Relaxed structures: P2/c InNbO4(010) on R-3m Bi2Se3(0001)

3 cells of InNbO4(010) on 5 of Bi2Se3(0001), with [10-1] along [10-10]; the film is strained by +2.9% and −3.3% in the plane and −0.1% along its normal. The learned potential PET-MAD placed the film on the substrate, for up to three pairs of terminations. DFT then relaxed up to 6 Å on each side of the interface, with the rest of the substrate held and the rest of the film rigid, and the same atoms of each slab alone.

The interface (30 Bi, 24 In, 24 Nb, 96 O and 45 Se atoms), relaxed in r2SCAN+rVV10:
219
Lattice="0 7.1838 0 -10.3689 -3.5919 0 0 0 64" pbc="T T F"
Se -10.361 -3.585 6.728
Se -8.287 0.007 6.728
Se -4.139 0.007 6.728
Se -6.213 3.599 6.728
Se -2.066 3.599 6.728
Bi -8.289 -2.388 8.267
Bi -10.363 1.204 8.267
Bi -6.215 1.204 8.267
Bi -2.067 1.204 8.267
Bi -4.141 4.795 8.267
Se -10.364 -1.194 10.203
Se -6.216 -1.194 10.203
Se -8.29 2.398 10.203
Se -4.143 2.398 10.203
Se -2.069 5.99 10.203
Bi -8.295 0 12.122
Bi -4.148 0 12.122
Bi 0 0 12.122
Bi -6.221 3.592 12.122
Bi -2.074 3.592 12.122
Se -8.295 -2.395 13.681
Se -6.221 1.197 13.681
Se -2.074 1.197 13.681
Se -4.148 4.789 13.681
Se 0 4.789 13.681
Se -6.221 -1.197 16.427
Se -8.295 2.395 16.427
Se -4.148 2.395 16.427
Se 0 2.395 16.427
Se -2.074 5.986 16.427
Bi -8.295 0 17.986
Bi -4.148 0 17.986
Bi 0 0 17.986
Bi -6.221 3.592 17.986
Bi -2.074 3.592 17.986
Se -8.295 -2.395 19.922
Se -6.221 1.197 19.922
Se -2.074 1.197 19.922
Se -4.148 4.789 19.922
Se 0 4.789 19.922
Bi -6.221 -1.197 21.857
Bi -8.295 2.395 21.857
Bi -4.148 2.395 21.857
Bi 0 2.395 21.857
Bi -2.074 5.986 21.857
Se -8.295 0 23.416
Se -4.148 0 23.416
Se 0 0 23.416
Se -6.221 3.592 23.416
Se -2.074 3.592 23.416
Se -8.295 -2.395 26.163
Se -6.221 1.197 26.163
Se -2.074 1.197 26.163
Se -4.148 4.789 26.163
Se 0 4.789 26.163
Bi -6.221 -1.197 27.721
Bi -8.295 2.395 27.721
Bi -4.148 2.395 27.721
Bi 0 2.395 27.721
Bi -2.074 5.986 27.721
Se -4.165 0.004 29.627
Se -2.085 3.602 29.609
Se -8.277 -0.042 29.669
Se -0.001 0.021 29.651
Se -6.209 3.585 29.675
Bi -2.064 1.183 31.523
Bi -8.296 -2.422 31.585
Bi -6.214 1.183 31.647
Bi -4.15 4.779 31.565
Bi -0.004 4.775 31.573
Se -6.198 -1.235 33.133
Se -4.164 2.442 33.143
Se -0.027 2.382 33.06
Se -2.017 6.039 33.105
Se -8.332 2.312 33.154
O -9.874 -2.897 35.533
O -10.351 0.445 35.546
O -3.449 0.394 35.522
O -6.402 0.783 35.524
O -6.912 3.949 35.533
O -2.953 4.347 35.543
In -1.48 0.545 36.133
In -8.372 0.604 36.125
In -4.934 4.143 36.105
Nb -4.927 0.568 36.635
Nb -8.388 4.161 36.645
Nb -1.472 4.161 36.653
O -5.218 -1.299 37.182
O -8.105 -1.154 37.179
O -8.656 2.301 37.241
O -1.744 2.292 37.197
O -4.643 2.43 37.211
O -1.206 6.022 37.24
O -9.803 -2.947 38.331
O -3.508 0.488 38.319
O -6.346 0.643 38.318
O -6.968 4.091 38.324
O -0.054 4.088 38.337
O -2.886 4.227 38.334
Nb -6.652 -1.227 38.832
Nb -3.202 2.36 38.84
Nb -10.11 2.365 38.852
In -10.113 -1.228 39.53
In -6.658 2.364 39.523
In -3.193 5.955 39.526
O -5.229 -1.607 39.987
O -8.077 -0.848 39.987
O -8.686 1.985 40.009
O -1.777 1.98 39.993
O -4.625 2.739 39.997
O -1.165 6.335 40.01
O -9.812 -2.629 41.298
O -3.498 0.175 41.298
O -6.355 0.963 41.298
O -6.954 3.767 41.298
O -0.042 3.767 41.298
O -2.899 4.554 41.298
In -8.382 0.565 41.738
In -1.469 0.565 41.738
In -4.926 4.157 41.738
Nb -4.927 0.568 42.461
Nb -8.383 4.16 42.461
Nb -1.471 4.16 42.461
O -5.257 -1.312 42.945
O -8.713 2.28 42.945
O -1.8 2.28 42.945
O -8.06 -1.144 42.953
O -4.604 2.448 42.953
O -1.148 6.04 42.953
O -9.786 -2.94 44.093
O -3.527 0.483 44.096
O -6.33 0.652 44.093
O -6.983 4.075 44.096
O -0.07 4.075 44.096
O -2.873 4.244 44.093
Nb -6.654 -1.229 44.584
Nb -10.111 2.363 44.584
Nb -3.198 2.363 44.584
In -10.11 -1.229 45.307
In -6.654 2.363 45.307
In -3.197 5.955 45.307
O -5.226 -1.621 45.745
O -8.081 -0.834 45.748
O -8.682 1.97 45.745
O -1.769 1.97 45.745
O -4.625 2.757 45.748
O -1.169 6.349 45.748
O -9.812 -2.629 47.074
O -3.498 0.175 47.074
O -6.355 0.963 47.074
O -6.954 3.767 47.074
O -0.042 3.767 47.074
O -2.899 4.554 47.074
In -8.382 0.565 47.514
In -1.469 0.565 47.514
In -4.926 4.157 47.514
Nb -4.927 0.568 48.237
Nb -8.383 4.16 48.237
Nb -1.471 4.16 48.237
O -5.257 -1.312 48.721
O -8.06 -1.144 48.729
O -8.713 2.28 48.721
O -1.8 2.28 48.721
O -4.604 2.448 48.729
O -1.148 6.04 48.729
O -9.786 -2.94 49.87
O -3.527 0.483 49.872
O -6.33 0.652 49.87
O -6.983 4.075 49.872
O -0.07 4.075 49.872
O -2.873 4.244 49.87
Nb -6.654 -1.229 50.36
Nb -10.111 2.363 50.36
Nb -3.198 2.363 50.36
In -10.11 -1.229 51.084
In -6.654 2.363 51.084
In -3.197 5.955 51.084
O -5.226 -1.621 51.521
O -8.081 -0.834 51.524
O -8.682 1.97 51.521
O -1.769 1.97 51.521
O -4.625 2.757 51.524
O -1.169 6.349 51.524
O -9.807 -2.645 52.818
O -3.5 0.189 52.819
O -6.35 0.947 52.818
O -6.956 3.781 52.819
O -0.044 3.781 52.819
O -2.894 4.538 52.818
In -8.381 0.568 53.293
In -1.469 0.568 53.293
In -4.925 4.16 53.293
Nb -4.925 0.569 53.971
Nb -8.382 4.16 53.971
Nb -1.469 4.16 53.971
O -5.226 -1.3 54.493
O -8.086 -1.153 54.495
O -8.682 2.292 54.493
O -1.769 2.292 54.493
O -4.63 2.438 54.495
O -1.173 6.03 54.495
O -9.833 -2.971 55.609
O -3.481 0.518 55.614
O -6.377 0.621 55.609
O -6.937 4.11 55.614
O -0.024 4.11 55.614
O -2.921 4.213 55.609
Nb -6.658 -1.226 56.203
Nb -10.114 2.366 56.203
Nb -3.202 2.366 56.203
In -10.115 -1.228 56.636
In -6.658 2.364 56.636
In -3.202 5.956 56.636
O -5.16 -1.386 57.298
O -8.156 -1.063 57.297
O -8.616 2.206 57.298
O -1.703 2.206 57.298
O -4.699 2.529 57.297
O -1.243 6.121 57.297

The strained slab of P2/c InNbO4(010) alone (24 In, 24 Nb and 96 O atoms), relaxed in r2SCAN+rVV10:
144
Lattice="0 7.1838 0 -10.3689 -3.5919 0 0 0 35.84" pbc="T T F"
O -9.879 -2.865 7.033
O -10.344 0.399 7.033
O -3.432 0.399 7.033
O -6.423 0.726 7.034
O -6.888 3.991 7.033
O -2.967 4.318 7.034
In -8.384 0.561 7.692
In -1.471 0.561 7.692
In -4.928 4.154 7.692
Nb -4.927 0.562 8.123
Nb -8.384 4.154 8.123
Nb -1.471 4.154 8.123
O -5.2 -1.287 8.726
O -8.111 -1.181 8.728
O -8.656 2.305 8.726
O -1.744 2.304 8.726
O -4.655 2.411 8.728
O -1.198 6.003 8.728
O -9.816 -2.958 9.828
O -3.494 0.49 9.827
O -6.36 0.634 9.828
O -6.95 4.082 9.827
O -0.037 4.082 9.827
O -2.904 4.226 9.828
Nb -6.654 -1.234 10.357
Nb -10.11 2.358 10.357
Nb -3.198 2.358 10.357
In -10.11 -1.234 11.031
In -6.654 2.358 11.031
In -3.198 5.95 11.031
O -5.229 -1.611 11.511
O -8.079 -0.859 11.512
O -8.685 1.981 11.511
O -1.772 1.981 11.511
O -4.623 2.733 11.512
O -1.167 6.325 11.512
O -9.81 -2.635 12.808
O -3.497 0.169 12.808
O -6.354 0.957 12.808
O -6.953 3.761 12.808
O -0.041 3.761 12.808
O -2.898 4.548 12.808
In -8.381 0.559 13.248
In -1.468 0.559 13.248
In -4.924 4.151 13.248
Nb -4.926 0.562 13.971
Nb -8.382 4.154 13.971
Nb -1.47 4.154 13.971
O -5.255 -1.318 14.456
O -8.059 -1.15 14.463
O -8.712 2.274 14.456
O -1.799 2.274 14.456
O -4.603 2.442 14.463
O -1.147 6.033 14.463
O -9.785 -2.946 15.604
O -3.526 0.477 15.606
O -6.329 0.646 15.604
O -6.982 4.069 15.606
O -0.069 4.069 15.606
O -2.872 4.238 15.604
Nb -6.653 -1.235 16.094
Nb -10.11 2.357 16.094
Nb -3.197 2.357 16.094
In -10.109 -1.235 16.817
In -6.652 2.357 16.817
In -3.196 5.949 16.817
O -5.225 -1.627 17.255
O -8.08 -0.84 17.258
O -8.681 1.964 17.255
O -1.768 1.964 17.255
O -4.624 2.751 17.258
O -1.168 6.343 17.258
O -9.81 -2.635 18.584
O -3.497 0.169 18.584
O -6.354 0.957 18.584
O -6.953 3.761 18.584
O -0.041 3.761 18.584
O -2.898 4.548 18.584
In -8.381 0.559 19.024
In -1.468 0.559 19.024
In -4.924 4.151 19.024
Nb -4.926 0.562 19.747
Nb -8.382 4.154 19.747
Nb -1.47 4.154 19.747
O -5.255 -1.318 20.232
O -8.059 -1.15 20.239
O -8.712 2.274 20.232
O -1.799 2.274 20.232
O -4.603 2.442 20.239
O -1.147 6.033 20.239
O -9.785 -2.946 21.38
O -3.526 0.477 21.382
O -6.329 0.646 21.38
O -6.982 4.069 21.382
O -0.069 4.069 21.382
O -2.872 4.238 21.38
Nb -6.653 -1.235 21.87
Nb -10.11 2.357 21.87
Nb -3.197 2.357 21.87
In -10.109 -1.235 22.593
In -6.652 2.357 22.593
In -3.196 5.949 22.593
O -5.225 -1.627 23.031
O -8.08 -0.84 23.034
O -8.681 1.964 23.031
O -1.768 1.964 23.031
O -4.624 2.751 23.034
O -1.168 6.343 23.034
O -9.806 -2.651 24.328
O -3.499 0.183 24.329
O -6.349 0.941 24.328
O -6.955 3.775 24.329
O -0.043 3.775 24.329
O -2.893 4.532 24.328
In -8.38 0.562 24.803
In -1.467 0.562 24.803
In -4.924 4.154 24.803
Nb -4.924 0.563 25.481
Nb -8.381 4.154 25.481
Nb -1.468 4.154 25.481
O -5.225 -1.306 26.003
O -8.085 -1.159 26.005
O -8.681 2.286 26.003
O -1.768 2.286 26.003
O -4.629 2.433 26.005
O -1.172 6.024 26.005
O -9.832 -2.977 27.119
O -3.479 0.512 27.124
O -6.376 0.615 27.119
O -6.936 4.104 27.124
O -0.023 4.104 27.124
O -2.92 4.207 27.119
Nb -6.657 -1.232 27.713
Nb -10.113 2.36 27.713
Nb -3.201 2.36 27.713
In -10.114 -1.234 28.146
In -6.657 2.358 28.146
In -3.201 5.95 28.146
O -5.159 -1.392 28.808
O -8.155 -1.069 28.807
O -8.615 2.2 28.808
O -1.702 2.2 28.808
O -4.698 2.523 28.807
O -1.242 6.115 28.807
